Relaxed structures: C2/m In2Ge2O7(110) on Fm-3m MgSe(100)

4 cells of In2Ge2O7(110) on 7 of MgSe(100), with [1-10] along [001]; the film is strained by −1.2% and −2.8% in the plane and +2.2% along its normal. The learned potential PET-MAD placed the film on the substrate, for up to three pairs of terminations. DFT then relaxed up to 6 Å on each side of the interface, with the rest of the substrate held and the rest of the film rigid, and the same atoms of each slab alone.

The interface (32 Ge, 32 In, 49 Mg, 112 O and 49 Se atoms), relaxed in r2SCAN+rVV10:
274
Lattice="3.8544 3.8544 0 -15.4178 11.5633 0 0 0 53.76" pbc="T T F"
Se -1.921 1.92 7.342
Se -5.775 5.774 7.342
Se -1.921 5.774 7.342
Se -9.63 9.629 7.342
Se -5.775 9.629 7.342
Se -13.484 13.483 7.342
Se -9.63 13.483 7.342
Mg -3.849 3.851 7.555
Mg 0.005 3.851 7.555
Mg -7.704 7.705 7.555
Mg -3.849 7.705 7.555
Mg -15.412 11.559 7.555
Mg -11.558 11.56 7.555
Mg -7.704 11.559 7.555
Mg -1.926 1.928 10.079
Mg 1.928 1.928 10.079
Mg -5.781 5.783 10.079
Mg -1.926 5.783 10.079
Mg -9.635 9.637 10.079
Mg -5.781 9.637 10.079
Mg -9.635 13.492 10.079
Se -3.856 3.852 10.185
Se -0.002 3.852 10.185
Se 3.853 3.852 10.185
Se -7.711 7.706 10.185
Se -3.856 7.706 10.185
Se -11.565 11.561 10.185
Se -7.71 11.561 10.185
Mg 0 0 12.873
Se -1.927 1.927 12.873
Se 1.927 1.927 12.873
Mg -3.854 3.854 12.873
Mg 0 3.854 12.873
Se -5.782 5.782 12.873
Se -1.927 5.782 12.873
Mg -7.709 7.709 12.873
Mg -3.854 7.709 12.873
Se -9.636 9.636 12.873
Se -5.782 9.636 12.873
Mg -11.563 11.563 12.873
Mg -7.709 11.563 12.873
Se -9.636 13.491 12.873
Se 0 0 15.599
Mg -1.927 1.927 15.599
Mg 1.927 1.927 15.599
Se -3.854 3.854 15.599
Se 0 3.854 15.599
Mg -5.782 5.782 15.599
Mg -1.927 5.782 15.599
Se -7.709 7.709 15.599
Se -3.854 7.709 15.599
Mg -9.636 9.636 15.599
Mg -5.782 9.636 15.599
Se -11.563 11.563 15.599
Se -7.709 11.563 15.599
Mg -9.636 13.491 15.599
Mg 0 0 18.324
Se -1.927 1.927 18.324
Se 1.927 1.927 18.324
Mg -3.854 3.854 18.324
Mg 0 3.854 18.324
Se -5.782 5.782 18.324
Se -1.927 5.782 18.324
Mg -7.709 7.709 18.324
Mg -3.854 7.709 18.324
Se -9.636 9.636 18.324
Se -5.782 9.636 18.324
Mg -11.563 11.563 18.324
Mg -7.709 11.563 18.324
Se -9.636 13.491 18.324
Mg -1.963 1.89 20.98
Se 3.812 3.848 21.008
Se -3.786 3.88 21.038
Mg -5.74 5.773 21.005
Se -3.812 7.711 21.027
Se -7.62 7.762 21.04
Mg -5.722 9.697 20.997
Mg -9.714 13.387 21.047
Mg 1.849 1.965 21.065
Se -0.074 3.87 21.052
Mg -1.902 5.86 21.064
Mg -9.595 9.61 21.082
Se -11.642 11.459 21.167
Se -7.735 11.596 21.176
Se -5.487 9.735 23.532
Se 1.644 2.099 23.717
Mg -3.658 3.94 23.741
Mg 3.688 3.868 23.721
Se -1.852 5.985 23.745
Mg -7.274 7.793 23.81
Mg -12.201 11.616 23.82
Se -10.072 13.438 23.798
Se -2.027 1.876 23.895
Mg -0.231 3.934 23.862
Se -5.556 5.758 23.897
Mg -3.755 7.811 23.859
Se -9.409 9.582 24.21
Mg -7.362 11.417 24.262
O -3.456 4.047 25.747
O 3.706 3.965 25.745
O -6.709 7.959 25.823
O -8.654 12.045 25.844
O -0.342 4.088 25.916
O -3.685 8.015 25.912
O -12.48 11.749 25.862
O -6.217 11.035 26.192
In -5.446 4.551 26.374
In 1.732 4.579 26.381
In -10.597 12.501 26.372
In -8.56 8.561 26.583
Ge -1.95 4.034 26.664
Ge -14.069 11.791 26.655
Ge -5.222 7.883 26.758
Ge -7.578 11.591 27.101
O 1.125 1.628 27.65
O -2.037 2.514 27.563
O -5.258 6.308 27.564
O -10.303 14.183 27.642
O -2.16 5.314 27.827
O -10.917 9.139 27.941
O -8.293 10.248 27.923
O -5.283 8.96 28.136
O -4.961 3.894 28.376
O 2.004 3.962 28.424
O -10.681 11.748 28.425
O -7.961 7.71 28.46
Ge 1.465 2.46 29.15
Ge -1.522 6.245 29.161
Ge -4.447 10.049 29.23
Ge -10.987 10.252 29.294
In -1.933 1.909 29.604
In -4.836 5.725 29.578
In -10.578 13.492 29.649
In -7.647 9.511 29.733
O -6.92 5.511 30.047
O -0.176 5.525 30.022
O 0.014 2.488 30.121
O -12.677 13.274 30.075
O -2.917 6.295 30.214
O -12.491 10.188 30.185
O -9.753 9.542 30.292
O -5.764 10.131 30.378
O -2.135 3.487 31.175
O -4.914 4.189 31.16
O 1.831 4.189 31.16
O -5.026 7.342 31.175
O -7.805 8.043 31.16
O -14.662 11.196 31.175
O -7.917 11.196 31.175
O -10.696 11.898 31.16
In -0.217 4.083 31.732
In -9.853 7.937 31.732
In -3.108 7.937 31.732
In -12.744 11.791 31.732
Ge -3.605 3.544 32.109
Ge 3.14 3.544 32.109
Ge -6.496 7.398 32.109
Ge -9.387 11.253 32.109
O -6.872 5.913 32.955
O -0.127 5.913 32.955
O -9.763 9.768 32.955
O -12.654 13.622 32.955
O -0.455 0.845 33.364
O -3.346 4.7 33.364
O -6.237 8.554 33.364
O -9.128 12.409 33.364
O 0.164 3.504 33.754
O -9.472 7.359 33.754
O -2.726 7.359 33.754
O -12.362 11.213 33.754
Ge -0.207 2.02 34.601
Ge -3.097 5.874 34.601
Ge -12.734 9.729 34.601
Ge -5.988 9.729 34.601
In -6.487 5.338 34.978
In 0.258 5.338 34.978
In -9.378 9.192 34.978
In -12.269 13.046 34.978
O -1.677 2.079 35.536
O -4.568 5.934 35.536
O -7.459 9.788 35.536
O -10.35 13.643 35.536
O 1.102 1.389 35.559
O -1.789 5.243 35.559
O -11.425 9.098 35.559
O -4.679 9.098 35.559
O -3.79 3.09 36.539
O 2.955 3.09 36.539
O 0.177 3.791 36.524
O -6.681 6.945 36.539
O -9.46 7.646 36.524
O -2.714 7.646 36.524
O -9.572 10.799 36.539
O -12.351 11.5 36.524
In -1.872 3.685 37.096
In -4.763 7.54 37.096
In -14.399 11.394 37.096
In -7.653 11.394 37.096
Ge 1.485 3.147 37.473
Ge -8.151 7.001 37.473
Ge -1.406 7.001 37.473
Ge -11.042 10.856 37.473
O 1.109 1.661 38.319
O -1.782 5.516 38.319
O -11.418 9.37 38.319
O -4.672 9.37 38.319
O -5.001 4.303 38.728
O 1.745 4.303 38.728
O -7.892 8.157 38.728
O -10.782 12.011 38.728
O -1.49 3.107 39.118
O -4.381 6.962 39.118
O -14.017 10.816 39.118
O -7.272 10.816 39.118
Ge -1.861 1.623 39.965
Ge -4.752 5.477 39.965
Ge -7.643 9.332 39.965
Ge -10.534 13.186 39.965
In -1.397 4.94 40.342
In -11.033 8.795 40.342
In -4.288 8.795 40.342
In -13.924 12.649 40.342
O -0.552 0.992 40.923
O -3.443 4.846 40.923
O -6.223 5.537 40.9
O 0.522 5.537 40.9
O -6.334 8.7 40.923
O -9.114 9.391 40.9
O -9.225 12.555 40.923
O -12.005 13.246 40.9
O 1.28 2.726 41.815
O -8.356 6.58 41.815
O -1.61 6.58 41.815
O -11.246 10.435 41.815
O -1.466 3.516 42.016
O -4.357 7.37 42.016
O -13.993 11.224 42.016
O -7.248 11.224 42.016
In -3.553 3.28 42.456
In 3.192 3.28 42.456
In -6.444 7.134 42.456
In -9.335 10.989 42.456
Ge -0.123 2.785 42.846
Ge -3.014 6.64 42.846
Ge -12.65 10.494 42.846
Ge -5.905 10.494 42.846
O -0.629 1.285 43.581
O -3.52 5.139 43.581
O -6.41 8.994 43.581
O -9.301 12.848 43.581
O 0.468 3.72 44.192
O -9.168 7.574 44.192
O -2.423 7.574 44.192
O -12.059 11.428 44.192
O -3.425 2.672 44.525
O -6.316 6.527 44.525
O -9.207 10.381 44.525
O -12.098 14.236 44.525
Ge -6.491 4.979 45.393
Ge 0.255 4.979 45.393
Ge -9.381 8.833 45.393
Ge -12.272 12.688 45.393
In -0.342 0.682 45.566
In -3.233 4.537 45.566
In -6.124 8.391 45.566
In -9.015 12.246 45.566
O -1.308 4.842 46.154
O -10.944 8.696 46.154
O -4.199 8.696 46.154
O -13.835 12.551 46.154
O -5.062 4.895 46.404
O 1.683 4.895 46.404
O -7.953 8.749 46.404
O -10.844 12.604 46.404

The strained slab of C2/m In2Ge2O7(110) alone (32 Ge, 32 In and 112 O atoms), relaxed in r2SCAN+rVV10:
176
Lattice="3.8544 3.8544 0 -15.4178 11.5633 0 0 0 34.56" pbc="T T F"
O -3.318 4.127 6.912
O 3.427 4.127 6.912
O -6.209 7.981 6.912
O -9.1 11.836 6.913
O -0.327 4.185 7.165
O -9.963 8.04 7.165
O -3.218 8.04 7.165
O -12.854 11.894 7.165
In -5.149 4.478 7.753
In 1.597 4.478 7.753
In -8.04 8.333 7.753
In -10.93 12.187 7.753
Ge -1.89 4.039 7.924
Ge -4.781 7.893 7.924
Ge -14.417 11.748 7.924
Ge -7.672 11.748 7.924
O -2.065 2.491 8.792
O -4.955 6.345 8.792
O -7.846 10.199 8.792
O -10.737 14.054 8.792
O 0.789 1.442 9.126
O -2.102 5.297 9.126
O -11.738 9.151 9.126
O -4.993 9.151 9.126
O -4.862 3.878 9.737
O 1.883 3.878 9.737
O -7.753 7.732 9.737
O -10.644 11.587 9.737
Ge 1.381 2.376 10.47
Ge -8.255 6.23 10.47
Ge -1.51 6.23 10.47
Ge -11.146 10.085 10.47
In -1.933 1.883 10.861
In -4.824 5.737 10.861
In -7.715 9.592 10.861
In -10.606 13.446 10.861
O -6.912 5.507 11.305
O -0.167 5.507 11.305
O -9.803 9.361 11.305
O -12.694 13.216 11.305
O -0.022 2.44 11.503
O -2.913 6.294 11.503
O -12.549 10.149 11.503
O -5.804 10.149 11.503
O -2.155 3.482 12.418
O -4.934 4.183 12.403
O 1.811 4.183 12.403
O -5.046 7.336 12.418
O -7.825 8.037 12.403
O -14.682 11.191 12.418
O -7.937 11.191 12.418
O -10.716 11.892 12.403
In -0.237 4.077 12.975
In -9.873 7.931 12.975
In -3.128 7.931 12.975
In -12.764 11.786 12.975
Ge -3.626 3.538 13.352
Ge 3.12 3.538 13.352
Ge -6.516 7.393 13.352
Ge -9.407 11.247 13.352
O -6.892 5.907 14.198
O -0.147 5.907 14.198
O -9.783 9.762 14.198
O -12.674 13.616 14.198
O -0.475 0.839 14.607
O -3.366 4.694 14.607
O -6.257 8.548 14.607
O -9.148 12.403 14.607
O 0.144 3.499 14.997
O -9.492 7.353 14.997
O -2.747 7.353 14.997
O -12.383 11.207 14.997
Ge -0.227 2.014 15.845
Ge -3.118 5.868 15.845
Ge -12.754 9.723 15.845
Ge -6.009 9.723 15.845
In -6.507 5.332 16.221
In 0.238 5.332 16.221
In -9.398 9.186 16.221
In -12.289 13.04 16.221
O 1.082 1.383 16.802
O -1.698 2.074 16.779
O -1.809 5.237 16.802
O -4.589 5.928 16.779
O -11.445 9.092 16.802
O -4.7 9.092 16.802
O -7.479 9.783 16.779
O -10.37 13.637 16.779
O -3.81 3.084 17.782
O 2.935 3.084 17.782
O 0.156 3.785 17.767
O -6.701 6.939 17.782
O -9.48 7.64 17.767
O -2.735 7.64 17.767
O -9.592 10.793 17.782
O -12.371 11.494 17.767
In -1.892 3.679 18.339
In -4.783 7.534 18.339
In -14.419 11.388 18.339
In -7.674 11.388 18.339
Ge 1.465 3.141 18.716
Ge -8.171 6.995 18.716
Ge -1.426 6.995 18.716
Ge -11.062 10.85 18.716
O 1.089 1.656 19.562
O -1.802 5.51 19.562
O -11.438 9.364 19.562
O -4.692 9.364 19.562
O -5.021 4.297 19.971
O 1.724 4.297 19.971
O -7.912 8.151 19.971
O -10.803 12.006 19.971
O -1.51 3.102 20.361
O -4.401 6.956 20.361
O -14.037 10.81 20.361
O -7.292 10.81 20.361
Ge -1.881 1.617 21.209
Ge -4.772 5.471 21.209
Ge -7.663 9.326 21.209
Ge -10.554 13.18 21.209
In -1.417 4.934 21.585
In -11.053 8.789 21.585
In -4.308 8.789 21.585
In -13.944 12.643 21.585
O -6.243 5.531 22.143
O 0.502 5.531 22.143
O -9.134 9.385 22.143
O -12.025 13.24 22.143
O -0.573 0.986 22.166
O -3.463 4.84 22.166
O -6.354 8.695 22.166
O -9.245 12.549 22.166
O 1.26 2.72 23.058
O -8.376 6.574 23.058
O -1.631 6.574 23.058
O -11.267 10.429 23.058
O -1.486 3.51 23.259
O -4.377 7.364 23.259
O -14.013 11.219 23.259
O -7.268 11.219 23.259
In -3.574 3.274 23.699
In 3.172 3.274 23.699
In -6.464 7.128 23.699
In -9.355 10.983 23.699
Ge -0.144 2.779 24.089
Ge -3.034 6.634 24.089
Ge -12.671 10.488 24.089
Ge -5.925 10.488 24.089
O -0.649 1.279 24.824
O -3.54 5.134 24.824
O -6.431 8.988 24.824
O -9.322 12.842 24.824
O 0.448 3.714 25.435
O -9.188 7.568 25.435
O -2.443 7.568 25.435
O -12.079 11.422 25.435
O -3.445 2.666 25.768
O -6.336 6.521 25.768
O -9.227 10.375 25.768
O -12.118 14.23 25.768
Ge -6.511 4.973 26.636
Ge 0.234 4.973 26.636
Ge -9.402 8.827 26.636
Ge -12.293 12.682 26.636
In -0.362 0.676 26.809
In -3.253 4.531 26.809
In -6.144 8.385 26.809
In -9.035 12.24 26.809
O -1.329 4.836 27.397
O -10.965 8.69 27.397
O -4.219 8.69 27.397
O -13.856 12.545 27.397
O -5.083 4.889 27.648
O 1.663 4.889 27.648
O -7.973 8.744 27.648
O -10.864 12.598 27.648
